Relaxed point defects in PdPtCd2Sm4O12 (R3)

Each is one defect in a periodic cell, named by the atoms that it adds and removes. Nearby atoms may have rearranged, and its site needn't be the most stable one. Unless it was free, the lattice is the bulk crystal's, which may come from another functional.

One interstitial Pt atom (Cd6O36Pd3Pt4Sm12, charge +1, atomic moments summing to 0.9 μB), loosely relaxed in r2SCAN:
61
Lattice="-8.5895 -4.9592 0 -8.5895 4.9592 0 -2.8632 -1.6531 -9.4675" pbc="T T T"
Pd -14.249 -1.661 -9.416
Pd -3.02 -1.655 -9.395
Pd -8.583 -1.756 -9.33
Pt -17.539 -0.489 -8.714
O -10.876 -5.007 -8.469
O -4.797 -1.523 -8.523
O -13.715 -3.328 -8.386
O -10.28 -1.284 -8.291
O -13.084 -0.406 -8.325
O -7.482 -0.34 -8.318
O -10.781 1.765 -8.305
O -15.808 -1.44 -8.225
O -8.144 -3.67 -8.087
Sm -14.43 1.43 -7.986
Sm -11.557 -3.046 -7.668
Sm -8.544 1.592 -7.742
Cd -5.692 -0.12 -6.913
Cd -11.44 0.122 -6.824
Cd -8.507 -4.871 -6.146
O -6.479 -2.014 -6.08
O -12.775 1.658 -6.085
O -9.928 -3.333 -5.87
O -14.999 0.249 -5.948
O -9.237 3.053 -5.919
O -12.454 -4.48 -5.825
O -9.495 0.376 -5.844
O -6.954 1.376 -5.772
O -12.048 -1.686 -5.667
Sm -2.88 -1.585 -5.442
Sm -14.268 -1.766 -5.274
Sm -8.555 -1.585 -5.276
Pt -14.269 1.666 -4.78
Pt -11.427 -3.257 -4.57
Pt -8.589 1.659 -4.616
O -10.756 -4.988 -3.73
O -4.701 -1.837 -3.693
O -10.413 1.974 -3.729
O -7.372 -3.155 -3.604
O -10.213 -1.993 -3.555
O -16.03 -1.878 -3.631
O -13.105 -2.931 -3.454
O -8.021 0.014 -3.54
O -13.589 0.16 -3.544
Sm -11.3 -0.054 -3.074
Sm -17.229 -0.042 -2.958
Sm -5.779 0.173 -3.032
Cd -11.319 3.338 -2.152
Cd -14.343 -1.514 -2.024
Cd -8.633 -1.786 -1.901
Sm -5.557 -3.12 -1.841
O -9.498 -3.691 -1.261
O -6.656 -1.243 -1.265
O -12.337 -1.211 -1.207
O -4.183 -0.327 -1.182
O -9.834 -0.116 -1.213
O -6.288 1.536 -1.198
O -9.361 3.543 -1.178
O -12.012 1.502 -1.13
O -15.53 0.033 -0.913
Sm -11.675 -3.338 -0.644
Sm -8.453 1.572 -0.569

O in place of one Sm atom (Cd6O37Pd3Pt3Sm11, charge -1, atomic moments summing to 1.8 μB), loosely relaxed in r2SCAN:
60
Lattice="-8.5895 -4.9592 0 -8.5895 4.9592 0 -2.8632 -1.6531 -9.4675" pbc="T T T"
Pd -14.305 -1.683 -9.389
Pd -8.589 -1.694 -9.401
Pd -11.442 3.25 -9.181
O -10.37 -1.407 -8.459
O -13.786 -3.333 -8.356
O -7.966 -3.339 -8.35
O -7.458 -0.28 -8.412
O -13.149 -0.434 -8.332
O -15.935 -1.283 -8.247
O -10.284 -5.393 -8.12
O -10.908 1.647 -8.09
Sm -11.498 -3.415 -8.022
O -4.459 -1.385 -8.037
Sm -14.251 1.566 -8.008
Sm -8.581 1.734 -7.99
Cd -11.348 -0.221 -6.792
Cd -5.727 0.072 -6.755
Cd -8.631 -4.855 -6.609
O -9.958 -3.213 -6.052
O -12.295 -2.021 -6.053
O -6.288 -1.912 -6.063
O -12.255 -4.615 -5.96
O -9.389 0.35 -5.997
O -12.775 1.265 -6.034
O -7.054 1.588 -5.988
O -9.265 3.044 -6.011
O -15.237 0.446 -5.873
Sm -11.537 3.146 -5.939
Sm -14.395 -1.58 -5.387
Sm -8.463 -1.642 -5.329
Pt -11.482 -3.235 -4.732
Pt -5.619 -3.243 -4.721
Pt -8.61 1.678 -4.727
O -4.366 -1.813 -3.887
O -10.37 1.911 -3.776
O -13.279 -3.129 -3.687
O -10.408 -1.798 -3.744
O -8.027 0.069 -3.662
O -7.524 2.875 -3.669
O -7.076 -2.43 -3.585
O -13.663 0.048 -3.606
O -9.309 -4.631 -3.506
O -10.669 -4.545 -3.43
Sm -5.817 -0.204 -2.994
Sm -11.468 0.053 -2.99
Cd -11.282 3.337 -2.275
Cd -8.677 -1.91 -2.169
Cd -14.424 -1.648 -2.187
O -9.86 -0.222 -1.17
O -4.122 -0.239 -1.169
O -6.409 1.378 -1.188
O -6.689 -1.371 -1.071
O -12.43 -1.318 -1.145
O -12.069 1.491 -1.112
Sm -11.482 -3.322 -0.561
O -9.187 -3.276 -0.579
O -15.368 -0.453 -0.611
Sm -8.629 1.629 -0.589
O -9.843 3.583 -0.621
Sm -14.296 1.568 -0.481

O in place of one Sm atom (Cd6O37Pd3Pt3Sm11, charge -3), loosely relaxed in r2SCAN:
60
Lattice="-8.5895 -4.9592 0 -8.5895 4.9592 0 -2.8632 -1.6531 -9.4675" pbc="T T T"
Pd -14.26 -1.708 -9.418
Pd -11.405 3.267 -9.183
O -10.318 -1.467 -8.452
O -7.461 -0.199 -8.519
O -13.652 -3.333 -8.415
O -7.916 -3.125 -8.308
O -13.172 -0.408 -8.321
O -15.783 -1.36 -8.18
O -4.519 -1.281 -8.207
O -10.909 1.604 -8.156
O -10.301 -5.503 -7.984
Sm -14.218 1.643 -7.968
Sm -8.582 1.784 -7.953
Sm -11.4 -3.487 -7.923
Cd -5.723 0.062 -6.877
Cd -11.374 -0.117 -6.767
O -12.226 -2.007 -6.21
O -6.286 -1.857 -6.066
O -9.35 0.304 -6.121
O -15.275 0.495 -6.027
O -12.72 1.474 -6.022
O -6.993 1.538 -6.028
O -9.146 3.063 -5.95
O -9.926 -3.494 -5.894
O -12.392 -4.598 -5.754
Sm -14.405 -1.563 -5.67
Sm -11.383 3.281 -5.651
Sm -8.503 -1.746 -5.638
Pt -5.693 -3.272 -4.776
Pt -8.539 1.584 -4.773
Pt -11.52 -3.101 -4.71
Cd -17.088 0.001 -4.701
O -10.35 -1.631 -3.919
O -7.513 -3.063 -3.846
O -13.331 -2.853 -3.78
O -16.081 -1.895 -3.825
O -4.493 -1.89 -3.77
O -7.791 -0.132 -3.842
O -13.692 -0.008 -3.809
O -10.354 1.785 -3.827
O -1.821 -0.49 -3.639
Sm -5.621 0.034 -3.159
O -10.898 -4.125 -3.14
Sm -11.541 0.038 -3.039
Cd -8.513 -1.773 -2.302
Cd -14.494 -1.538 -2.265
Cd -11.404 3.192 -2.159
O -9.834 -0.157 -1.274
O -6.452 1.394 -1.322
O -6.523 -1.397 -1.216
O -12.353 -1.348 -1.201
O -4.099 -0.125 -1.221
O -12.189 1.427 -1.082
Sm -11.307 -3.329 -0.657
O -8.964 -3.188 -0.604
O -9.826 3.569 -0.636
O -15.291 -0.42 -0.545
Sm -8.604 1.635 -0.54
Sm -14.305 1.65 -0.143
Pd -5.694 0.016 -0.029

O in place of one Sm atom (Cd6O37Pd3Pt3Sm11, charge -2, atomic moments summing to 0.9 μB), loosely relaxed in r2SCAN:
60
Lattice="-8.5895 -4.9592 0 -8.5895 4.9592 0 -2.8632 -1.6531 -9.4675" pbc="T T T"
Pd -14.256 -1.703 -9.408
Pd -11.41 3.269 -9.198
O -7.455 -0.207 -8.502
O -13.649 -3.325 -8.392
O -10.301 -1.461 -8.439
O -7.923 -3.115 -8.306
O -13.17 -0.413 -8.296
O -15.779 -1.358 -8.165
O -4.514 -1.289 -8.197
O -10.917 1.63 -8.137
O -10.315 -5.495 -7.991
Sm -14.222 1.637 -7.965
Sm -8.579 1.783 -7.957
Sm -11.401 -3.476 -7.937
Cd -5.717 0.063 -6.858
Cd -11.366 -0.12 -6.764
O -12.203 -2.024 -6.197
O -9.347 0.324 -6.117
O -6.282 -1.858 -6.048
O -15.287 0.501 -6.015
O -12.735 1.445 -6.012
O -6.99 1.545 -6.013
O -9.146 3.06 -5.956
O -9.923 -3.502 -5.867
O -12.383 -4.619 -5.739
Sm -8.501 -1.729 -5.65
Sm -14.385 -1.558 -5.704
Sm -11.392 3.252 -5.706
Pt -5.695 -3.28 -4.77
Pt -8.544 1.59 -4.772
Pt -11.518 -3.113 -4.711
Cd -17.085 0 -4.704
O -7.511 -3.054 -3.852
O -10.366 -1.635 -3.924
O -13.32 -2.86 -3.797
O -16.102 -1.897 -3.834
O -4.491 -1.909 -3.775
O -7.809 -0.117 -3.849
O -13.705 -0.019 -3.812
O -10.351 1.789 -3.832
O -1.809 -0.494 -3.655
O -10.871 -4.152 -3.187
Sm -5.632 0.02 -3.159
Sm -11.55 0.043 -3.021
Cd -8.524 -1.765 -2.297
Cd -14.487 -1.537 -2.258
Cd -11.403 3.186 -2.158
O -9.831 -0.151 -1.268
O -6.452 1.402 -1.337
O -6.525 -1.389 -1.222
O -12.361 -1.344 -1.188
O -4.095 -0.109 -1.249
O -12.184 1.433 -1.067
O -9.819 3.569 -0.657
Sm -11.315 -3.319 -0.626
O -8.978 -3.195 -0.63
O -15.3 -0.414 -0.556
Sm -8.601 1.638 -0.533
Sm -14.304 1.651 -0.145
Pd -5.69 0.025 -0.04

O in place of one Cd atom (Cd5O37Pd3Pt3Sm12, charge -2), loosely relaxed in r2SCAN:
60
Lattice="-8.5895 -4.9592 0 -8.5895 4.9592 0 -2.8632 -1.6531 -9.4675" pbc="T T T"
Pd -11.412 -6.561 -9.354
Pd -14.26 -1.672 -9.312
Pd -8.62 -1.635 -9.276
O -10.224 -5.218 -8.382
O -13.668 -3.404 -8.353
Sm -5.753 -3.281 -8.407
O -16.06 -1.399 -8.382
O -10.396 -1.319 -8.361
O -4.562 -1.297 -8.362
O -13.099 -0.269 -8.397
O -10.793 1.678 -8.407
O -8.071 -3.327 -8.321
O -7.534 -0.287 -8.239
Sm -11.421 -3.322 -7.884
Sm -8.594 1.671 -7.777
Cd -17.156 -0.015 -6.781
Cd -11.484 0.067 -6.831
Cd -5.65 -0.092 -6.743
O -6.454 -2.12 -6.29
O -15.041 0.155 -6.221
O -9.917 -3.385 -5.979
O -12.14 -1.915 -6.031
O -6.974 1.534 -5.986
O -9.462 0.416 -5.893
O -12.278 -4.663 -5.785
O -12.581 1.562 -5.694
O -9.277 3.135 -5.705
Sm -8.556 -1.636 -5.521
Sm -14.257 -1.712 -5.285
Pt -14.429 1.51 -4.915
Sm -11.397 3.318 -4.834
Pt -11.427 -3.212 -4.655
Pt -8.463 1.625 -4.608
O -7.685 -3.267 -3.966
O -5.173 -1.864 -3.965
O -10.386 -1.677 -3.727
O -7.634 -0.056 -3.736
O -13.696 0.035 -3.65
O -13.118 -2.983 -3.518
O -7.42 3.011 -3.538
O -10.921 -4.722 -3.392
O -10.011 1.944 -3.348
O -4.206 -2.17 -2.885
Sm -17.316 -0.11 -2.917
Sm -11.471 0.247 -2.897
Sm -5.414 0.023 -2.727
Cd -8.542 -1.627 -2.308
Cd -14.28 -1.593 -2.063
O -15.602 -0.092 -1.178
O -9.166 -3.429 -1.14
O -12.331 -1.256 -1.121
O -6.668 -1.269 -1.112
O -9.826 -0.202 -1.112
O -6.338 1.486 -1.07
O -9.634 3.755 -0.975
O -11.962 1.537 -0.903
O -4.049 -0.253 -0.797
Sm -8.648 1.71 -0.694
Sm -11.373 -3.312 -0.613
Sm -5.652 -3.264 -0.615

O in place of one Cd atom (Cd5O37Pd3Pt3Sm12, charge -4), loosely relaxed in r2SCAN:
60
Lattice="-8.5895 -4.9592 0 -8.5895 4.9592 0 -2.8632 -1.6531 -9.4675" pbc="T T T"
Pd -11.39 -6.573 -9.401
Pd -8.569 -1.651 -9.293
Pd -14.23 -1.68 -9.181
O -10.231 -5.183 -8.469
O -8.041 -3.423 -8.444
Sm -5.702 -3.289 -8.445
O -10.344 -1.301 -8.359
O -4.554 -1.293 -8.427
O -10.745 1.674 -8.431
O -13.631 -3.462 -8.288
O -16.045 -1.378 -8.299
O -13.064 -0.296 -8.275
O -7.469 -0.269 -8.302
Sm -11.392 -3.31 -7.845
Sm -8.547 1.673 -7.783
Cd -8.622 -4.959 -6.822
Cd -11.463 0.107 -6.759
Cd -5.607 -0.223 -6.675
O -6.717 -2.274 -6.493
O -12.82 1.689 -6.103
O -12.096 -1.879 -5.999
O -6.961 1.489 -5.977
O -12.1 -4.622 -5.916
O -9.827 -3.29 -5.928
O -9.45 0.418 -5.924
O -15.272 0.039 -5.822
O -9.349 3.105 -5.759
Sm -14.227 -1.775 -5.252
Sm -8.518 -1.554 -5.311
Pt -5.902 -3.293 -4.984
Sm -3.007 -1.713 -4.748
O -5.321 -1.329 -4.689
Pt -11.389 -3.211 -4.65
Pt -8.491 1.638 -4.627
O -7.616 -3.138 -3.782
O -13.649 0.067 -3.699
O -10.457 -1.653 -3.618
O -7.729 0.012 -3.595
O -10.89 -4.775 -3.453
O -13.114 -3.102 -3.519
O -7.454 2.974 -3.494
O -10.065 1.912 -3.443
Sm -17.282 -0.101 -2.984
Sm -5.342 -0.255 -2.779
O -12.76 2.548 -2.757
Sm -11.573 0.429 -2.719
Cd -8.615 -1.598 -2.206
Cd -14.243 -1.638 -2.12
O -9.206 -3.485 -1.19
O -15.569 -0.113 -1.212
O -6.664 -1.275 -1.113
O -6.268 1.477 -1.067
O -12.393 -1.211 -1.006
O -9.802 -0.184 -0.983
O -9.564 3.697 -1.018
O -3.992 -0.275 -0.808
O -11.875 1.561 -0.718
Sm -14.176 1.704 -0.731
Sm -11.413 -3.286 -0.591
Sm -8.535 1.682 -0.649

O in place of one Cd atom (Cd5O37Pd3Pt3Sm12, charge -3, atomic moments summing to 0.9 μB), loosely relaxed in r2SCAN:
60
Lattice="-8.5895 -4.9592 0 -8.5895 4.9592 0 -2.8632 -1.6531 -9.4675" pbc="T T T"
Pd -11.403 -6.567 -9.367
Pd -14.247 -1.667 -9.253
Pd -8.577 -1.644 -9.272
Sm -5.703 -3.275 -8.455
O -10.232 -5.188 -8.437
O -8.033 -3.401 -8.408
O -16.056 -1.389 -8.356
O -10.361 -1.307 -8.361
O -4.549 -1.272 -8.374
O -10.766 1.674 -8.414
O -13.674 -3.397 -8.291
O -13.082 -0.289 -8.34
O -7.486 -0.282 -8.256
Sm -11.417 -3.306 -7.868
Sm -8.567 1.666 -7.778
Cd -8.607 -4.964 -6.815
Cd -11.476 0.09 -6.793
Cd -5.617 -0.215 -6.632
O -6.625 -2.221 -6.432
O -9.867 -3.311 -5.97
O -12.12 -1.878 -6.01
O -6.964 1.465 -5.966
O -12.76 1.658 -6.008
O -12.169 -4.622 -5.895
O -15.207 0.033 -5.943
O -9.465 0.41 -5.907
O -9.316 3.093 -5.774
Sm -8.537 -1.587 -5.375
Sm -14.247 -1.785 -5.264
Pt -5.889 -3.363 -4.969
Sm -11.499 3.277 -4.82
Pt -11.401 -3.207 -4.668
Pt -8.489 1.625 -4.621
O -5.258 -1.527 -4.443
O -7.647 -3.196 -3.837
O -10.428 -1.67 -3.661
O -13.655 0.101 -3.674
O -7.709 -0.01 -3.634
O -10.875 -4.76 -3.477
O -13.105 -3.051 -3.514
O -7.452 2.977 -3.497
O -10.071 1.922 -3.431
Sm -17.295 -0.108 -2.94
O -4.139 -2.247 -2.782
Sm -11.507 0.296 -2.811
Sm -5.36 -0.13 -2.743
Cd -8.57 -1.624 -2.236
Cd -14.264 -1.615 -2.103
O -9.204 -3.461 -1.151
O -15.588 -0.113 -1.183
O -6.655 -1.266 -1.107
O -12.366 -1.225 -1.068
O -9.805 -0.198 -1.037
O -6.276 1.499 -1.036
O -9.609 3.714 -0.972
O -3.999 -0.256 -0.792
O -11.912 1.559 -0.831
Sm -14.211 1.692 -0.679
Sm -8.564 1.69 -0.665
Sm -11.406 -3.276 -0.547

O in place of one Pd atom (Cd6O37Pd2Pt3Sm12, charge -2), loosely relaxed in r2SCAN:
60
Lattice="-8.5895 -4.9592 0 -8.5895 4.9592 0 -2.8632 -1.6531 -9.4675" pbc="T T T"
Pd -8.55 -1.731 -9.425
Pd -14.384 -1.618 -9.417
O -10.322 -1.566 -8.471
O -7.949 -3.385 -8.387
O -16.129 -1.368 -8.371
O -7.388 -0.385 -8.384
O -13.267 -0.302 -8.358
O -13.826 -3.239 -8.336
O -10.673 1.266 -8.274
O -4.417 -1.068 -8.196
O -10.562 -5.285 -8.138
O -2.941 -1.458 -8.111
Sm -5.657 -3.247 -8.041
Sm -11.617 -3.245 -7.861
Sm -8.564 1.561 -7.926
Cd -17.153 0.003 -6.751
Cd -11.397 -0.046 -6.754
Cd -5.81 0.039 -6.741
O -6.414 -1.926 -6.063
O -15.131 0.405 -6.105
O -12.756 1.603 -6.098
O -9.948 -3.421 -6.016
O -12.19 -1.889 -5.962
O -9.261 3.006 -6.034
O -12.417 -4.569 -5.874
O -9.345 0.258 -5.938
O -7.009 1.594 -5.924
Sm -2.838 -1.616 -5.471
Sm -14.363 -1.575 -5.375
Sm -8.559 -1.768 -5.329
Pt -14.293 1.66 -4.788
Pt -11.457 -3.287 -4.689
Pt -8.584 1.653 -4.712
O -4.61 -1.892 -3.767
O -13.6 0.022 -3.77
O -10.41 1.858 -3.8
O -10.775 -4.91 -3.654
O -7.442 -3.123 -3.672
O -10.342 -1.872 -3.706
O -16.155 -1.836 -3.671
O -7.855 0.016 -3.68
O -13.198 -3.007 -3.643
Sm -11.452 -0.009 -3.039
Sm -5.648 0.005 -3.03
Sm -8.635 -4.936 -2.514
Cd -14.304 -1.67 -2.184
Cd -11.492 3.228 -2.235
Cd -8.556 -1.501 -2.134
O -12.346 -1.327 -1.18
O -6.53 -1.348 -1.243
O -9.918 -0.019 -1.16
O -12.263 1.398 -1.22
O -6.343 1.383 -1.178
O -9.21 -3.237 -1.11
O -15.493 -0.305 -1.094
O -4.061 -0.161 -1.131
O -9.788 3.622 -1.017
Sm -11.341 -3.28 -0.631
Sm -14.435 1.522 -0.575
Sm -8.562 1.818 -0.535

O in place of one Pd atom (Cd6O37Pd2Pt3Sm12, charge -4), loosely relaxed in r2SCAN:
60
Lattice="-8.5895 -4.9592 0 -8.5895 4.9592 0 -2.8632 -1.6531 -9.4675" pbc="T T T"
Pd -14.31 -1.666 -9.451
O -10.358 -1.716 -8.554
O -7.758 -0.151 -8.566
O -7.804 -3.246 -8.489
O -13.758 -3.278 -8.396
O -15.989 -1.357 -8.362
O -5.048 -1.26 -8.401
O -13.196 -0.368 -8.39
O -10.816 1.288 -8.305
O -9.967 -5.1 -8.244
Sm -14.165 1.682 -7.929
Sm -8.755 1.752 -7.907
Sm -11.58 -3.447 -7.799
O -11.159 -5.68 -7.616
Cd -5.957 0.008 -6.974
Cd -11.431 -0.136 -6.833
Cd -17.034 0.074 -6.699
O -12.214 -1.949 -5.958
O -15.066 0.365 -6.029
O -9.991 -3.497 -5.936
O -6.408 -1.887 -5.889
O -9.426 0.297 -5.939
O -7.001 1.513 -5.879
O -12.672 1.551 -5.944
O -9.22 3.086 -5.928
O -4.154 0.329 -5.523
Sm -8.603 -1.75 -5.368
Sm -2.839 -1.573 -5.393
Sm -14.37 -1.651 -5.304
Pt -14.274 1.629 -4.704
Pt -8.596 1.64 -4.686
Pt -11.51 -3.302 -4.622
O -10.323 -1.878 -3.758
O -7.482 -3.164 -3.708
O -4.582 -1.981 -3.66
O -7.934 -0.066 -3.74
O -13.627 -0.027 -3.698
O -10.385 1.911 -3.745
O -10.768 -4.867 -3.55
O -13.211 -2.922 -3.581
O -7.538 3.074 -3.634
Sm -5.66 -0.007 -3.307
Sm -11.436 0.005 -3.095
Sm -17.159 0.003 -2.476
Cd -2.935 -1.665 -2.153
Cd -8.506 -1.546 -2.116
Cd -14.288 -1.762 -2.028
O -6.436 -1.41 -1.408
O -4.2 -0.006 -1.388
O -6.551 1.251 -1.409
O -9.9 -0.066 -1.266
O -12.28 -1.317 -1.246
O -12.143 1.382 -1.243
O -9.163 -3.278 -1.092
O -9.716 3.59 -1.106
O -15.416 -0.29 -1.028
Sm -11.326 -3.357 -0.673
Sm -14.297 1.557 -0.612
Sm -8.631 1.751 -0.573
Pd -5.748 -0.048 -0.119

O in place of one Pd atom (Cd6O37Pd2Pt3Sm12, charge -3, atomic moments summing to 0.9 μB), loosely relaxed in r2SCAN:
60
Lattice="-8.5895 -4.9592 0 -8.5895 4.9592 0 -2.8632 -1.6531 -9.4675" pbc="T T T"
Pd -14.319 -1.665 -9.438
O -7.83 -3.287 -8.461
O -10.33 -1.654 -8.509
O -7.666 -0.22 -8.506
O -13.777 -3.275 -8.371
O -16.029 -1.352 -8.381
O -4.93 -1.227 -8.367
O -13.19 -0.374 -8.373
O -10.078 -5.17 -8.294
O -10.805 1.314 -8.307
Sm -14.162 1.668 -7.949
Sm -8.72 1.708 -7.908
Sm -11.59 -3.355 -7.835
O -11.24 -5.667 -7.652
Cd -5.921 0.013 -6.913
Cd -11.429 -0.107 -6.803
Cd -17.044 0.052 -6.75
O -15.071 0.367 -6.053
O -10.005 -3.534 -5.983
O -12.206 -1.958 -5.975
O -12.693 1.567 -5.967
O -9.253 3.078 -5.965
O -6.418 -1.903 -5.93
O -9.423 0.291 -5.944
O -7.022 1.552 -5.92
O -4.143 0.303 -5.504
Sm -8.614 -1.764 -5.404
Sm -14.363 -1.64 -5.313
Sm -2.846 -1.597 -5.347
Pt -14.289 1.627 -4.724
Pt -8.599 1.648 -4.706
Pt -11.501 -3.312 -4.638
O -10.312 -1.888 -3.776
O -7.908 -0.05 -3.762
O -7.483 -3.163 -3.718
O -13.621 -0.011 -3.705
O -10.383 1.901 -3.736
O -7.543 3.08 -3.652
O -13.19 -2.919 -3.584
O -4.604 -2.001 -3.646
O -10.792 -4.867 -3.537
Sm -5.648 0 -3.252
Sm -11.427 -0.015 -3.079
Sm -8.589 -4.955 -2.484
Cd -8.511 -1.547 -2.159
Cd -14.298 -1.726 -2.07
Cd -2.918 -1.683 -2.149
O -6.462 -1.389 -1.374
O -6.497 1.281 -1.361
O -4.174 -0.044 -1.336
O -12.294 -1.313 -1.232
O -9.891 -0.083 -1.233
O -12.136 1.377 -1.237
O -9.172 -3.262 -1.085
O -9.729 3.604 -1.053
O -15.433 -0.273 -1.045
Sm -11.34 -3.337 -0.675
Sm -14.288 1.562 -0.651
Sm -8.606 1.755 -0.565
Pd -5.73 -0.053 -0.082

O in place of one Pt atom (Cd6O37Pd3Pt2Sm12, charge -4), loosely relaxed in r2SCAN:
60
Lattice="-8.5895 -4.9592 0 -8.5895 4.9592 0 -2.8632 -1.6531 -9.4675" pbc="T T T"
Pd -14.315 -1.62 -9.422
Pd -8.591 -1.594 -9.375
Pd -11.426 3.281 -9.359
O -10.162 -5.317 -8.474
O -13.561 -3.309 -8.505
O -16.103 -1.321 -8.542
O -7.548 -0.067 -8.543
O -10.363 -1.324 -8.405
O -4.599 -1.318 -8.388
O -13.269 -0.188 -8.387
O -10.971 1.647 -8.271
Sm -11.321 -3.382 -7.999
O -7.795 -2.78 -7.924
Sm -8.688 1.818 -7.91
Sm -14.104 1.711 -7.212
Cd -8.574 -4.92 -6.948
Cd -11.371 -0.177 -6.77
Cd -5.612 0.25 -6.839
O -12.083 -4.743 -6.129
O -9.87 -3.278 -6.072
O -12.289 -2.072 -6.126
O -9.34 0.336 -6.095
O -7.021 1.764 -6.131
O -15.365 0.4 -5.906
O -9.343 3.106 -5.944
Sm -8.28 -1.645 -5.752
O -6.027 -1.52 -5.675
O -12.499 1.202 -5.621
Sm -14.327 -1.418 -5.25
Sm -11.54 3.177 -5.127
Pt -11.442 -3.349 -4.815
Pt -8.538 1.655 -4.785
O -13.257 -3.419 -3.84
O -8.08 -2.86 -3.753
O -7.896 -0.048 -3.837
O -10.655 -4.849 -3.658
O -10.646 -1.796 -3.734
O -7.48 2.966 -3.68
O -10.156 1.923 -3.577
O -13.723 -0.364 -3.369
O -4.309 -2.015 -3.339
O -6.834 -3.408 -3.159
Sm -5.729 -0.339 -3.174
Sm -11.609 0.156 -3.155
Sm -17.065 -0.071 -3.041
Cd -8.763 -1.479 -2.237
Cd -14.17 -2.049 -2.135
Cd -2.828 -1.584 -1.887
O -6.558 1.185 -1.344
O -12.269 -1.313 -1.181
O -9.882 -0.02 -1.194
O -4.201 -0.033 -1.164
O -12.144 1.414 -1.17
O -9.482 3.737 -1.178
O -9.076 -3.474 -1.137
O -15.552 -0.541 -0.985
Sm -14.405 1.425 -1.002
O -6.689 -1.426 -0.946
Sm -11.347 -3.312 -0.631
Sm -8.631 1.727 -0.562

Sm in place of one Cd atom (Cd5O36Pd3Pt3Sm13, charge +1), relaxed in r2SCAN:
60
Lattice="-8.5895 -4.9592 0 -8.5895 4.9592 0 -2.8632 -1.6531 -9.4675" pbc="T T T"
Pd -14.344 -1.659 -9.392
Pd -8.574 -1.677 -9.394
Pd -2.858 -1.631 -9.387
O -10.344 -5.157 -8.451
O -7.883 -3.35 -8.459
O -16.138 -1.414 -8.462
O -10.321 -1.392 -8.355
O -13.769 -3.296 -8.338
O -4.567 -1.306 -8.339
O -7.446 -0.355 -8.344
O -13.23 -0.295 -8.344
O -10.823 1.681 -8.337
Sm -11.551 -3.266 -7.839
Sm -5.643 -3.245 -7.841
Sm -8.574 1.551 -7.843
Sm -8.592 -4.959 -6.959
Cd -11.45 -0.003 -6.848
Cd -5.729 0 -6.797
O -12.331 -4.607 -5.909
O -9.859 -3.465 -5.873
O -12.111 -1.883 -5.911
O -6.408 -1.905 -5.913
O -15.26 0.357 -5.866
O -9.491 0.366 -5.915
O -12.759 1.499 -5.908
O -7.026 1.547 -5.917
O -9.25 3.106 -5.885
Sm -14.288 -1.657 -5.294
Sm -8.59 -1.622 -5.294
Sm -11.479 3.278 -5.303
Pt -8.593 1.658 -4.653
Pt -11.445 -3.31 -4.65
Pt -14.321 1.644 -4.642
O -13.196 -3.031 -3.627
O -7.45 -3.041 -3.565
O -10.33 -1.93 -3.615
O -4.643 -1.943 -3.59
O -13.676 0.022 -3.568
O -7.955 0.018 -3.614
O -2.235 -0.007 -3.613
O -10.338 1.928 -3.609
O -7.482 3.018 -3.601
Sm -17.19 -0.012 -3.027
Sm -11.435 -0.009 -3.031
Sm -5.728 0.014 -3.03
Cd -14.318 -1.669 -2.085
Cd -8.597 -1.651 -2.082
Cd -2.856 -1.649 -2.094
O -9.259 -3.538 -1.169
O -12.356 -1.296 -1.169
O -6.631 -1.264 -1.188
O -15.637 -0.165 -1.176
O -4.157 -0.137 -1.172
O -12.088 1.414 -1.189
O -9.878 -0.165 -1.096
O -6.376 1.437 -1.102
O -9.528 3.676 -1.087
Sm -14.316 1.648 -0.849
Sm -11.454 -3.309 -0.602
Sm -8.593 1.652 -0.586

Sm in place of one Pd atom (Cd6O36Pd2Pt3Sm13, charge -1), relaxed in r2SCAN:
60
Lattice="-8.5895 -4.9592 0 -8.5895 4.9592 0 -2.8632 -1.6531 -9.4675" pbc="T T T"
Pd -14.32 -1.655 -9.352
Pd -8.594 -1.649 -9.43
Sm -11.444 3.295 -9.222
O -10.211 -4.957 -8.397
O -7.94 -3.219 -8.353
O -10.287 -1.433 -8.362
O -4.922 -1.417 -8.41
O -7.547 -0.294 -8.373
O -10.625 1.395 -8.391
O -13.745 -3.309 -8.324
O -16.039 -1.321 -8.324
O -13.18 -0.322 -8.325
Sm -11.484 -3.218 -7.766
Sm -8.484 1.629 -7.754
Sm -14.388 1.581 -7.75
Cd -5.738 -0.036 -6.865
Cd -8.615 -4.937 -6.844
Cd -11.419 0.008 -6.829
O -12.367 -4.639 -5.889
O -9.886 -3.442 -5.866
O -12.11 -1.87 -5.898
O -15.257 0.368 -5.87
O -9.475 0.355 -5.874
O -12.736 1.546 -5.929
O -9.286 3.084 -5.914
O -6.4 -1.852 -5.832
O -6.987 1.476 -5.849
Sm -14.308 -1.648 -5.36
Sm -8.601 -1.652 -5.346
Sm -11.458 3.294 -5.204
Pt -11.467 -3.308 -4.644
Pt -14.305 1.651 -4.639
Pt -8.593 1.655 -4.639
O -7.48 -2.996 -3.656
O -16.032 -1.899 -3.689
O -10.371 -1.888 -3.675
O -13.603 -0.025 -3.704
O -13.213 -3.012 -3.616
O -7.995 0.016 -3.577
O -2.257 -0.008 -3.615
O -10.36 1.888 -3.642
O -4.61 -1.975 -3.548
Sm -8.581 -4.946 -3.075
Sm -5.741 -0.001 -3.104
Sm -11.445 -0.008 -3.006
Cd -8.624 -1.73 -2.096
Cd -14.368 -1.586 -2.108
Cd -11.36 3.322 -2.027
O -15.521 0.083 -1.356
O -9.327 3.487 -1.353
O -9.47 -3.563 -1.335
O -6.654 -1.245 -1.227
O -4.194 -0.163 -1.239
O -6.353 1.417 -1.245
O -12.421 -1.242 -1.121
O -9.896 -0.225 -1.108
O -12.049 1.447 -1.118
Sm -11.563 -3.293 -0.657
Sm -5.665 -3.205 -0.646
Sm -8.538 1.54 -0.641
